Relaxed structures from a DFT study of an interstitial O2 molecule in amorphous In-Ga-Zn oxide (In:Ga:Zn = 1:4:1)

They can include metastable forms and reference structures, such as a clean host or a free molecule. Learned potentials proposed many of the starting structures, and made any amorphous part.

A periodic cell (Ga48In12O104Zn12, net moment 2 μB), relaxed in r2SCAN:
176
Lattice="13.0809 0 0 0 13.0809 0 0 0 13.0809" pbc="T T T"
O 5.481 1.411 0.008
O 4.38 8.401 0.121
Ga 1.23 10.979 0.248
O 9.171 1.878 0.453
O 9.301 8.493 0.613
O 2.116 12.59 0.598
O 12.767 1.801 0.708
O 1.432 7.132 0.779
O 3.349 3.712 1.067
Ga 4.92 4.676 1.112
O 4.663 11.266 1.201
O 7.917 12.824 1.181
O 9.321 5.074 1.325
Zn 6.566 11.411 1.37
In 6.792 1.702 1.549
O 6.466 3.832 1.47
O 12.501 5.682 1.505
O 11.848 8.383 1.458
Ga 11.303 12.096 1.468
O 12.96 11.433 1.578
O 1.908 9.914 1.701
Ga 4.938 7.915 1.763
O 6.748 8.21 1.798
Ga 10.224 9.032 2.124
Ga 9.887 1.959 2.177
Ga 10.953 5.01 2.208
O 4.54 6.154 2.204
Ga 0.304 7.269 2.231
O 10.248 10.825 2.321
Ga 1.917 13.034 2.349
Ga 12.866 2.275 2.442
Ga 3.507 10.499 2.384
O 10.579 0.335 2.531
O 3.292 1.231 2.465
O 11.214 3.18 2.541
Zn 7.857 4.467 2.599
Ga 2.85 2.984 2.665
Zn 8.894 12.138 2.797
O 8.338 2.485 2.979
Zn 0.35 10.142 2.989
O 1.097 3.381 3.081
O 0.441 0.661 3.218
O 4.31 9.013 3.163
O 6.089 0.79 3.279
Ga 7.378 8.908 3.343
O 7.208 10.765 3.254
O 9.149 8.46 3.485
O 3.064 11.965 3.465
O 1.747 6.28 3.569
Ga 3.513 5.747 3.72
O 0.155 8.327 3.734
Ga 4.416 0.232 3.801
O 10.762 5.713 3.905
O 3.742 3.911 3.995
O 7.764 5.657 4.052
Zn 9.244 6.835 4.454
Zn 7.435 1.645 4.568
Zn 0.79 4.553 4.581
O 8.469 12.717 4.634
O 0.125 11.186 4.658
Ga 0.071 13.02 4.896
O 6.615 8.552 5
Ga 7.069 11.498 4.976
O 6.387 3.256 5.058
O 4.413 6.519 5.123
Ga 1.131 7.487 5.099
In 4.495 8.646 5.239
O 10.958 9.431 5.187
O 10.291 10.433 5.195
O 3.946 1.261 5.27
O 12.265 3.52 5.29
O 5.407 12.163 5.269
O 11.541 0.64 5.492
Ga 7.432 4.68 5.532
Ga 10.93 4.724 5.455
Ga 4.65 2.934 5.592
O 2.497 8.592 5.727
Ga 9.79 0.313 5.764
O 1.016 5.853 5.981
O 8.749 1.765 6.107
O 1.097 0.81 6.172
O 9.211 4.399 6.207
Ga 0.336 10.264 6.236
O 8.978 7.411 6.346
O 7.778 10.54 6.447
Ga 7.619 8.669 6.567
Ga 4.885 0.216 6.673
O 11.516 5.928 6.74
O 0.221 8.472 6.72
O 3.764 4.114 6.76
Ga 4.622 5.742 6.772
In 12.596 2.159 6.886
O 6.463 5.445 6.906
O 1.667 11.218 7.037
O 4.76 9.703 7.053
O 5.297 1.909 7.299
Ga 9.241 2.955 7.437
O 12.018 10.623 7.418
O 9.78 12.517 7.406
Ga 0.165 5.562 7.627
Ga 10.192 6.795 7.631
Zn 2.109 8.178 7.656
Ga 3.361 10.742 7.65
O 0.611 3.762 7.836
O 3.671 12.53 7.768
Ga 1.695 13.001 7.775
Ga 8.193 11.688 7.877
O 6.818 12.881 7.937
O 4.083 6.887 8.069
O 12.596 0.466 8.235
O 10.87 2.623 8.207
O 6.985 8.106 8.205
Ga 11.439 12.109 8.156
In 2.591 3.359 8.301
Zn 12.193 8.958 8.372
Ga 6.64 1.559 8.482
O 7.853 2.958 8.609
In 7.423 6.105 8.615
O 1.58 6.576 8.651
O 10.405 8.302 8.678
O 2.142 1.457 8.797
O 9.415 5.633 8.868
In 5.04 8.67 8.965
O 2.831 9.543 8.994
O 12.298 6.116 9.214
O 8.603 10.646 9.309
O 1.6 12.165 9.727
In 11.358 1.289 9.834
Ga 3.189 6.272 9.755
O 3.238 4.416 9.947
O 0.318 8.96 9.873
Ga 9.426 9.093 9.998
O 11.081 12.211 9.956
O 6.448 5.246 10.14
O 6.106 1.837 10.246
Ga 0.495 7.137 10.216
O 5.38 10.161 10.317
Zn 7.116 3.474 10.444
Ga 1.504 10.378 10.357
Ga 1.712 0.793 10.487
In 10.871 5.369 10.461
O 4.581 7.312 10.562
O 0.045 1.586 10.896
In 7.241 10.715 10.904
O 9.704 1.323 11.088
O 8.01 8.687 11.081
O 2.021 6.734 11.227
O 10.748 9.573 11.233
Ga 11.471 11.265 11.449
Ga 5.933 0.535 11.521
Ga 5.702 6.235 11.495
O 7.579 12.697 11.495
O 4.573 12.413 11.629
O 2.732 1.673 11.737
O 11.335 3.661 11.671
O 8.442 4.075 11.736
O 9.821 6.503 11.795
O 12.47 6.692 11.761
O 0.142 10.997 11.815
In 3.079 3.696 11.967
O 2.437 10 11.978
Ga 9.726 2.845 12.078
Ga 12.946 2.756 12.294
O 1.027 4.188 12.335
In 4.541 10.392 12.278
O 4.685 5.019 12.399
Ga 8.987 0.135 12.603
Zn 2.604 8.031 12.586
In 11.055 8.013 12.602
O 7.039 6.653 12.734
Ga 8.577 5.606 12.785
O 10.556 12.189 12.819
O 6.776 10.17 12.913
Zn 3.692 0.449 13.036
Ga 0.525 5.824 12.96
Ga 7.589 8.489 13.028

A periodic cell (Ga48In12O104Zn12, net moment 2 μB), relaxed in HSE06:
176
Lattice="13.0809 0 0 0 13.0809 0 0 0 13.0809" pbc="T T T"
O 5.487 1.382 0.011
O 4.354 8.406 0.136
Ga 1.227 11.011 0.249
O 9.207 1.863 0.433
O 9.284 8.482 0.603
O 2.114 12.614 0.619
O 12.759 1.833 0.688
O 1.397 7.142 0.792
O 3.337 3.703 1.075
Ga 4.904 4.665 1.121
O 4.67 11.25 1.184
O 7.909 12.833 1.172
O 9.311 5.071 1.338
Zn 6.572 11.399 1.353
O 6.436 3.81 1.493
O 12.475 5.684 1.508
O 11.806 8.37 1.452
O 12.926 11.391 1.547
Ga 11.285 12.076 1.454
In 6.768 1.69 1.56
O 1.918 9.951 1.7
Ga 4.927 7.908 1.765
O 6.734 8.204 1.793
Ga 10.19 9.03 2.113
Ga 9.892 1.948 2.159
Ga 10.94 4.993 2.223
O 4.535 6.147 2.21
Ga 0.234 7.29 2.206
O 10.217 10.817 2.298
Ga 12.875 2.271 2.424
Ga 3.525 10.502 2.378
Ga 1.963 13.054 2.371
O 10.579 0.324 2.511
O 3.31 1.25 2.516
O 11.215 3.166 2.54
Zn 7.844 4.451 2.602
Ga 2.85 2.996 2.686
Zn 8.887 12.147 2.788
O 8.338 2.467 2.952
Zn 0.372 10.157 2.99
O 1.093 3.367 3.09
O 0.453 0.652 3.2
O 4.312 9.013 3.164
O 6.099 0.788 3.292
Ga 7.36 8.904 3.337
O 7.202 10.758 3.251
O 9.127 8.45 3.474
O 3.103 11.969 3.462
O 1.766 6.254 3.603
Ga 3.529 5.739 3.743
O 0.172 8.323 3.717
Ga 4.435 0.239 3.833
O 10.749 5.697 3.918
O 3.747 3.907 4.016
O 7.761 5.637 4.064
Zn 9.23 6.83 4.452
Zn 7.448 1.657 4.564
Zn 0.785 4.561 4.586
O 8.484 12.699 4.633
O 0.144 11.197 4.655
Ga 0.071 13.031 4.885
O 6.604 8.559 4.997
Ga 7.082 11.491 4.97
O 6.392 3.256 5.079
O 4.427 6.515 5.144
Ga 1.148 7.478 5.078
In 4.492 8.636 5.235
O 10.962 9.408 5.188
O 10.309 10.4 5.198
O 3.966 1.253 5.304
O 12.261 3.533 5.317
O 5.435 12.17 5.283
O 11.545 0.64 5.482
Ga 10.926 4.732 5.479
Ga 4.664 2.924 5.624
Ga 7.43 4.68 5.551
O 2.504 8.578 5.715
Ga 9.8 0.303 5.756
O 0.985 5.871 5.994
O 8.764 1.755 6.096
O 1.087 0.81 6.173
O 9.208 4.39 6.221
Ga 0.369 10.281 6.231
O 8.964 7.42 6.349
O 7.774 10.533 6.447
Ga 7.598 8.667 6.566
Ga 4.926 0.209 6.695
O 0.24 8.498 6.714
O 3.78 4.104 6.79
Ga 4.626 5.738 6.791
O 11.495 5.939 6.762
In 12.597 2.164 6.89
O 6.465 5.44 6.926
O 1.71 11.233 7.006
O 4.753 9.679 7.053
O 5.332 1.9 7.307
Ga 9.244 2.937 7.429
O 12.057 10.654 7.408
O 9.787 12.498 7.389
Ga 0.151 5.574 7.636
Ga 10.177 6.823 7.636
Zn 2.107 8.175 7.648
Ga 3.379 10.74 7.653
Ga 1.747 13.009 7.749
O 0.604 3.776 7.839
O 3.701 12.524 7.775
Ga 8.2 11.681 7.869
O 6.832 12.875 7.94
O 4.069 6.878 8.081
Ga 11.448 12.123 8.146
O 12.575 0.492 8.233
O 10.868 2.622 8.2
O 6.96 8.097 8.198
In 2.57 3.386 8.313
Zn 12.209 8.981 8.353
Ga 6.657 1.546 8.5
O 7.877 2.93 8.618
In 7.414 6.117 8.625
O 1.569 6.588 8.665
O 10.414 8.334 8.666
O 2.152 1.473 8.771
O 9.403 5.684 8.889
In 5.024 8.656 8.968
O 2.832 9.551 8.989
O 12.296 6.128 9.229
O 8.594 10.653 9.312
O 1.607 12.183 9.703
In 11.352 1.292 9.822
Ga 3.169 6.279 9.77
O 0.321 8.981 9.87
O 11.092 12.211 9.945
O 3.206 4.424 9.964
Ga 9.448 9.122 9.995
O 6.453 5.239 10.137
Ga 0.488 7.162 10.222
O 6.13 1.818 10.258
O 5.385 10.124 10.329
Zn 7.126 3.469 10.438
Ga 1.506 10.401 10.355
Ga 1.695 0.815 10.452
In 10.87 5.384 10.456
O 4.584 7.289 10.559
O 0.038 1.612 10.872
In 7.235 10.698 10.901
O 9.708 1.322 11.07
O 8.04 8.697 11.076
O 2.006 6.758 11.236
O 10.764 9.578 11.24
Ga 11.484 11.274 11.44
Ga 5.95 0.518 11.528
Ga 5.693 6.206 11.493
O 7.587 12.671 11.499
O 11.323 3.669 11.642
O 4.593 12.395 11.618
O 2.723 1.683 11.707
O 8.429 4.058 11.762
O 9.829 6.477 11.814
O 12.463 6.717 11.768
O 0.159 11.041 11.799
In 3.06 3.697 11.978
O 2.433 10.022 11.977
Ga 9.728 2.838 12.059
Ga 12.935 2.776 12.272
O 1.018 4.203 12.34
In 4.537 10.38 12.275
O 4.678 4.999 12.406
Ga 8.992 0.133 12.595
In 11.03 8.011 12.596
Zn 2.574 8.054 12.608
O 7.041 6.646 12.714
Ga 8.575 5.593 12.793
O 10.553 12.183 12.804
O 6.771 10.151 12.899
Zn 3.68 0.438 12.983
Ga 0.508 5.836 12.961
Ga 7.581 8.477 13.014

A periodic cell (Ga48In12O104Zn12, charge -1, net moment 1 μB), relaxed in r2SCAN:
176
Lattice="13.0809 0 0 0 13.0809 0 0 0 13.0809" pbc="T T T"
Ga 7.61 8.512 0.002
O 4.355 8.418 0.133
Ga 1.18 11.02 0.265
O 9.205 1.914 0.427
O 2.092 12.619 0.605
O 12.75 1.833 0.69
O 9.285 8.348 0.741
O 1.432 7.155 0.775
O 3.378 3.732 1.052
Ga 4.952 4.693 1.077
O 7.86 12.909 1.122
O 4.65 11.262 1.205
O 9.322 5.063 1.314
O 6.501 3.864 1.448
O 11.839 8.491 1.431
Zn 6.559 11.442 1.356
Ga 11.227 12.122 1.385
In 6.795 1.744 1.524
O 12.464 5.748 1.466
O 12.871 11.449 1.542
O 1.868 9.978 1.715
Ga 4.914 7.925 1.77
O 6.714 8.254 1.811
O 9.922 10.889 1.851
Ga 0.186 7.401 2.101
Ga 9.914 1.986 2.154
Ga 10.95 5.034 2.204
O 4.623 6.146 2.207
Ga 10.22 9.133 2.239
O 3.343 1.233 2.423
Ga 12.898 2.296 2.421
Ga 3.49 10.498 2.392
Ga 1.955 13.048 2.364
O 10.564 0.344 2.522
O 11.242 3.206 2.538
Ga 2.9 2.986 2.647
Zn 7.872 4.493 2.615
Zn 8.839 12.204 2.744
O 8.362 2.513 2.958
Zn 0.298 10.203 3.023
O 1.148 3.371 3.066
O 0.477 0.692 3.204
O 4.273 9.003 3.179
O 7.147 10.814 3.249
O 6.126 0.83 3.273
Ga 7.332 8.96 3.351
O 3.113 11.987 3.466
O 9.08 8.535 3.558
O 1.93 6.122 3.651
O 0.378 8.265 3.672
O 11.4 9.87 3.748
Ga 4.464 0.242 3.787
Ga 3.684 5.679 3.759
O 10.75 5.743 3.9
O 3.882 3.84 3.963
O 7.78 5.677 4.073
Zn 7.467 1.677 4.547
Zn 9.25 6.893 4.465
Zn 0.854 4.549 4.572
O 8.516 12.697 4.61
O 0.385 11.284 4.666
Ga 0.146 13.072 4.9
Ga 1.294 7.382 5.001
O 6.603 8.622 5.029
O 11.389 9.477 5.004
Ga 7.093 11.519 4.983
O 6.432 3.262 5.119
O 3.947 1.267 5.242
O 4.549 6.497 5.152
O 12.288 3.539 5.268
In 4.503 8.634 5.263
O 5.44 12.202 5.273
Ga 10.954 4.747 5.442
O 11.58 0.62 5.496
Ga 4.683 2.921 5.594
Ga 7.465 4.706 5.561
Ga 9.821 0.316 5.736
O 2.524 8.52 5.768
O 1.008 5.847 5.998
O 8.786 1.779 6.052
Ga 0.062 10.225 6.143
O 1.127 0.888 6.184
O 9.242 4.401 6.205
O 8.96 7.409 6.386
O 7.844 10.579 6.44
Ga 7.649 8.718 6.569
Ga 4.805 0.204 6.662
O 3.782 4.111 6.749
Ga 4.671 5.727 6.814
O 11.514 5.925 6.756
O 0.194 8.48 6.797
In 12.604 2.188 6.876
O 6.508 5.434 6.96
O 4.675 9.756 7.043
O 1.405 11.16 7.163
O 5.252 1.874 7.319
Ga 9.241 2.945 7.415
O 11.771 10.588 7.369
O 9.76 12.616 7.428
Ga 0.168 5.58 7.634
Ga 10.202 6.803 7.644
Ga 3.173 10.707 7.564
Zn 1.978 8.224 7.667
O 3.533 12.488 7.655
O 0.615 3.775 7.849
Ga 1.586 12.99 7.797
Ga 8.211 11.719 7.893
O 6.803 12.862 7.987
O 4.127 6.863 8.103
Ga 11.42 12.126 8.131
O 12.618 0.451 8.217
O 10.875 2.61 8.18
O 6.946 8.189 8.197
In 2.599 3.347 8.287
Zn 12.174 8.995 8.39
Ga 6.62 1.543 8.488
O 7.851 2.925 8.584
In 7.432 6.214 8.635
O 1.585 6.596 8.672
O 2.139 1.454 8.806
O 10.412 8.264 8.756
O 9.403 5.635 8.87
In 4.965 8.725 8.949
O 2.796 9.545 9.003
O 12.31 6.109 9.226
O 8.605 10.659 9.319
In 11.341 1.301 9.821
Ga 3.183 6.282 9.752
O 1.592 12.187 9.768
O 3.232 4.422 9.937
O 0.287 8.985 9.905
O 11.072 12.237 9.93
Ga 9.427 9.116 10.024
O 6.45 5.306 10.131
O 6.082 1.879 10.242
Ga 0.478 7.161 10.223
O 5.368 10.164 10.345
Zn 7.115 3.52 10.394
Ga 1.488 10.4 10.372
Ga 1.704 0.815 10.499
In 10.857 5.415 10.464
O 4.539 7.357 10.581
O 0.026 1.614 10.879
In 7.231 10.724 10.911
O 9.643 1.401 11.017
O 8.018 8.705 11.114
O 1.991 6.718 11.247
O 10.707 9.629 11.288
Ga 11.466 11.31 11.434
Ga 5.913 0.572 11.516
Ga 5.692 6.288 11.489
O 7.557 12.726 11.455
O 4.562 12.441 11.649
O 11.327 3.698 11.659
O 8.411 4.114 11.732
O 2.71 1.699 11.753
O 9.788 6.53 11.786
O 12.44 6.742 11.769
O 0.13 11.027 11.808
Ga 9.71 2.895 12.049
In 3.077 3.719 11.959
O 2.42 10.017 11.989
Ga 12.929 2.786 12.278
O 1.023 4.206 12.337
In 4.522 10.412 12.289
O 4.687 5.044 12.373
Ga 8.964 0.197 12.546
In 10.994 8.041 12.635
Zn 2.592 8.056 12.565
O 10.596 12.37 12.712
Ga 8.556 5.639 12.798
O 7.014 6.683 12.751
Ga 0.537 5.861 12.922
O 6.792 10.191 12.926
Zn 3.678 0.482 13.053
O 5.46 1.466 13.074

A periodic cell (Ga48In12O104Zn12, charge -1, net moment 1 μB), relaxed in HSE06:
176
Lattice="13.0809 0 0 0 13.0809 0 0 0 13.0809" pbc="T T T"
O 4.333 8.418 0.147
Ga 1.179 11.046 0.268
O 9.236 1.902 0.409
O 2.095 12.638 0.621
O 12.755 1.865 0.67
O 9.275 8.354 0.73
O 1.402 7.156 0.78
O 3.365 3.725 1.062
Ga 4.936 4.683 1.086
O 7.854 12.918 1.12
O 4.652 11.244 1.189
O 9.313 5.065 1.326
Zn 6.561 11.432 1.342
O 11.809 8.482 1.42
Ga 11.214 12.106 1.378
In 6.769 1.729 1.538
O 6.47 3.84 1.473
O 12.44 5.747 1.467
O 12.85 11.426 1.52
O 1.871 10.008 1.715
Ga 4.906 7.92 1.773
O 6.702 8.247 1.809
O 9.91 10.885 1.851
Ga 9.913 1.976 2.139
Ga 0.145 7.405 2.088
Ga 10.939 5.02 2.215
O 4.618 6.14 2.213
Ga 10.203 9.133 2.232
Ga 12.903 2.293 2.403
Ga 3.498 10.499 2.386
Ga 1.988 13.063 2.38
O 10.563 0.337 2.504
O 3.351 1.25 2.475
O 11.241 3.192 2.531
Zn 7.861 4.478 2.615
Ga 2.897 2.997 2.669
Zn 8.835 12.209 2.738
O 8.358 2.496 2.935
Zn 0.296 10.205 3.018
O 1.142 3.361 3.074
O 0.481 0.686 3.187
O 4.273 9.004 3.18
O 7.143 10.807 3.248
O 6.128 0.826 3.285
Ga 7.322 8.956 3.345
O 9.066 8.519 3.539
O 3.14 11.99 3.461
O 1.951 6.1 3.676
O 0.381 8.249 3.657
O 11.398 9.852 3.744
Ga 4.472 0.248 3.817
Ga 3.702 5.673 3.779
O 10.738 5.723 3.91
O 3.881 3.838 3.986
O 7.779 5.654 4.085
Zn 7.471 1.688 4.544
Zn 9.239 6.886 4.462
Zn 0.845 4.545 4.583
O 8.528 12.674 4.61
O 0.379 11.291 4.661
Ga 0.138 13.079 4.886
Ga 1.302 7.374 4.985
O 6.593 8.628 5.024
O 11.379 9.489 4.986
Ga 7.101 11.511 4.978
O 6.433 3.263 5.137
O 4.558 6.496 5.171
O 3.966 1.261 5.275
O 12.276 3.545 5.293
In 4.498 8.628 5.259
O 5.461 12.207 5.287
O 11.579 0.615 5.492
Ga 10.947 4.752 5.465
Ga 4.692 2.914 5.624
Ga 7.464 4.704 5.58
Ga 9.825 0.3 5.728
O 2.528 8.502 5.755
O 8.798 1.766 6.039
O 0.971 5.864 5.997
Ga 0.094 10.244 6.146
O 1.115 0.89 6.174
O 9.238 4.388 6.221
O 8.948 7.417 6.385
O 7.833 10.57 6.443
Ga 7.63 8.713 6.568
Ga 4.842 0.2 6.684
O 3.794 4.105 6.779
Ga 4.674 5.726 6.831
O 11.494 5.933 6.776
O 0.207 8.507 6.795
In 12.607 2.189 6.877
O 6.508 5.43 6.977
O 4.665 9.735 7.044
O 1.447 11.181 7.135
O 5.286 1.87 7.326
Ga 9.245 2.92 7.407
O 11.809 10.618 7.36
O 9.762 12.597 7.414
Ga 0.155 5.594 7.638
Ga 10.187 6.829 7.648
Ga 3.195 10.717 7.579
Zn 1.985 8.223 7.658
O 3.56 12.494 7.667
O 0.608 3.789 7.844
Ga 1.615 13.002 7.775
Ga 8.213 11.711 7.887
O 6.812 12.858 7.987
O 4.114 6.859 8.111
Ga 11.428 12.143 8.12
O 12.619 0.467 8.213
O 10.876 2.592 8.169
O 6.927 8.174 8.19
In 2.576 3.377 8.3
Zn 12.183 9.016 8.377
Ga 6.634 1.533 8.504
O 7.875 2.901 8.591
In 7.423 6.217 8.645
O 1.574 6.604 8.676
O 10.413 8.299 8.738
O 2.142 1.473 8.781
O 9.394 5.686 8.891
In 4.957 8.714 8.952
O 2.8 9.554 9.001
O 12.307 6.125 9.237
O 8.594 10.667 9.323
In 11.346 1.302 9.812
Ga 3.167 6.291 9.763
O 1.603 12.203 9.752
O 0.294 9.006 9.9
O 11.091 12.243 9.92
O 3.203 4.432 9.953
Ga 9.443 9.143 10.02
O 6.458 5.296 10.132
Ga 0.473 7.185 10.224
O 6.109 1.86 10.254
Zn 7.13 3.513 10.392
O 5.377 10.13 10.356
Ga 1.493 10.419 10.372
Ga 1.696 0.835 10.467
In 10.859 5.434 10.463
O 4.549 7.333 10.575
O 0.026 1.639 10.858
In 7.227 10.71 10.913
O 9.662 1.396 11.009
O 8.048 8.718 11.114
O 1.981 6.748 11.244
O 10.727 9.633 11.284
Ga 11.48 11.318 11.426
Ga 5.932 0.555 11.523
Ga 5.687 6.26 11.488
O 7.568 12.704 11.465
O 11.321 3.708 11.631
O 4.586 12.42 11.636
O 2.711 1.709 11.722
O 8.409 4.1 11.752
O 9.8 6.512 11.805
O 12.434 6.764 11.771
O 0.145 11.061 11.799
Ga 9.718 2.889 12.034
In 3.062 3.721 11.97
O 2.419 10.034 11.989
Ga 12.924 2.806 12.256
O 1.017 4.223 12.335
In 4.521 10.397 12.287
O 4.682 5.024 12.382
Ga 8.972 0.194 12.544
In 10.973 8.048 12.629
Zn 2.565 8.073 12.586
O 7.02 6.677 12.732
O 10.589 12.352 12.706
Ga 8.558 5.629 12.802
Ga 0.513 5.87 12.922
O 6.783 10.174 12.916
Zn 3.671 0.466 13
O 5.465 1.435 13.079
Ga 7.606 8.503 13.074

A periodic cell (Ga48In12O104Zn12, charge -2), relaxed in r2SCAN:
176
Lattice="13.0809 0 0 0 13.0809 0 0 0 13.0809" pbc="T T T"
O 4.512 8.325 0.045
O 5.501 1.302 0.18
Ga 1.329 10.909 0.193
O 2.149 12.566 0.442
O 9.229 1.917 0.518
O 1.526 7.077 0.734
O 9.403 8.517 0.682
O 12.956 1.812 0.773
O 3.381 3.669 0.956
Ga 4.955 4.628 1.068
O 4.671 11.203 1.236
O 7.993 12.839 1.267
O 9.349 5.176 1.368
Zn 6.591 11.412 1.433
O 6.468 3.774 1.525
O 12.526 5.74 1.528
O 11.987 8.464 1.49
Ga 11.435 12.172 1.517
O 1.911 9.826 1.635
O 0.075 11.63 1.65
In 6.771 1.624 1.731
Ga 5.051 7.921 1.726
O 6.85 8.264 1.851
O 4.614 6.147 2.113
Ga 0.469 7.288 2.24
Ga 10.348 9.055 2.196
Ga 1.691 13.003 2.178
Ga 9.851 1.966 2.276
Ga 10.98 5.074 2.264
Ga 3.483 10.473 2.421
O 10.455 10.849 2.385
O 3.157 1.169 2.473
Ga 12.832 2.325 2.503
Ga 2.791 2.946 2.518
O 11.192 3.225 2.525
O 10.68 0.397 2.551
Zn 7.886 4.445 2.598
Zn 8.995 12.06 2.837
Zn 0.417 10.171 2.99
O 8.299 2.457 3.079
O 1.099 3.455 3.066
O 4.243 8.91 3.089
O 7.357 10.794 3.208
O 0.404 0.747 3.268
O 2.729 11.913 3.344
O 5.982 0.617 3.368
Ga 7.507 8.963 3.412
O 1.809 6.354 3.52
Ga 3.571 5.845 3.629
O 9.296 8.502 3.586
O 0.221 8.36 3.74
O 3.778 3.947 3.765
Ga 4.252 13.076 3.801
O 10.784 5.716 3.988
O 7.841 5.592 4.096
Zn 0.815 4.505 4.641
Zn 9.244 6.854 4.556
O 4.97 11.443 4.613
O 8.518 12.764 4.553
O 13.079 11.18 4.651
Zn 7.323 1.46 4.776
Ga 6.804 11.67 4.877
Ga 0.04 13.018 4.888
O 4.482 6.601 5.024
O 6.749 8.518 5.041
O 6.373 3.172 5.122
Ga 1.205 7.522 5.1
Ga 4.553 3.042 5.238
In 4.621 8.857 5.166
O 4.049 1.254 5.264
O 12.273 3.461 5.298
O 11.539 0.652 5.505
Ga 7.48 4.577 5.548
Ga 10.959 4.681 5.515
Ga 9.78 0.354 5.719
O 2.602 8.595 5.729
O 1.043 5.862 5.936
O 8.844 1.876 6.089
O 1.082 0.738 6.192
Ga 0.171 10.264 6.222
O 6.54 13.077 6.24
O 9.236 4.44 6.31
O 7.633 10.688 6.34
O 3.782 4.137 6.535
O 9.109 7.515 6.454
Ga 4.66 5.771 6.644
O 0.233 8.472 6.672
Ga 7.754 8.863 6.657
Ga 4.817 0.429 6.794
In 12.622 2.102 6.931
O 6.481 5.4 6.866
O 11.607 5.798 6.859
O 4.783 9.74 7.073
O 1.514 11.125 7.121
O 11.794 10.502 7.359
O 9.583 12.613 7.377
Ga 9.225 2.937 7.537
Ga 3.305 10.713 7.539
O 0.896 3.629 7.633
Ga 0.327 5.401 7.641
Zn 2.141 8.184 7.617
Ga 7.748 12.107 7.612
O 3.563 12.502 7.603
Ga 10.243 6.681 7.674
O 4.894 1.982 7.829
Ga 1.556 12.91 7.82
O 4.155 6.835 8.021
Ga 11.139 11.966 8.144
O 12.458 0.278 8.199
In 2.931 3.089 8.179
O 6.963 8.108 8.16
O 10.892 2.607 8.272
Zn 12.235 8.912 8.366
In 7.424 6.126 8.542
O 1.633 6.58 8.576
O 9.219 9.896 8.587
O 7.77 2.967 8.655
O 1.992 1.379 8.809
Ga 6.425 1.666 8.822
O 9.396 5.532 8.889
In 5.053 8.685 8.94
O 6.757 12.97 8.881
O 10.771 7.828 9.036
O 2.865 9.54 8.958
O 8.262 10.903 9.021
O 12.587 5.646 9.373
Ga 3.257 6.197 9.65
In 11.361 1.179 9.83
O 3.323 4.338 9.821
O 1.589 12.098 9.777
O 0.386 8.86 9.854
O 10.961 12.116 9.983
Ga 9.605 8.836 10.089
O 6.573 5.38 10.195
Ga 0.559 7.012 10.194
Ga 1.563 10.287 10.326
O 5.436 10.084 10.375
Ga 1.709 0.741 10.524
Zn 7.234 3.622 10.538
In 10.905 5.387 10.472
O 4.579 7.299 10.51
O 6.081 2.089 10.601
In 7.27 10.818 10.861
O 0.02 1.493 10.959
O 8.107 8.829 11.106
O 9.802 1.356 11.176
O 2.107 6.621 11.167
O 10.826 9.545 11.3
Ga 5.737 6.339 11.524
Ga 11.497 11.249 11.484
Ga 6.041 0.568 11.639
O 4.699 12.409 11.637
O 7.674 12.729 11.62
O 2.782 1.663 11.693
O 11.419 3.731 11.825
O 8.607 4.167 11.778
O 9.885 6.62 11.77
O 12.54 6.7 11.78
In 3.14 3.701 11.854
O 2.508 9.927 11.942
O 0.153 10.889 11.85
Ga 9.829 2.877 12.164
Ga 12.995 2.733 12.317
O 1.091 4.158 12.331
In 4.612 10.382 12.298
O 4.77 5.019 12.357
Zn 2.728 7.927 12.505
Ga 9.064 0.167 12.717
O 7.116 6.749 12.741
In 11.194 8.031 12.676
Ga 8.666 5.717 12.802
O 6.843 10.233 12.924
O 10.656 12.214 12.879
Zn 3.736 0.432 13.024
Ga 0.554 5.776 12.972
Ga 7.69 8.585 13.063
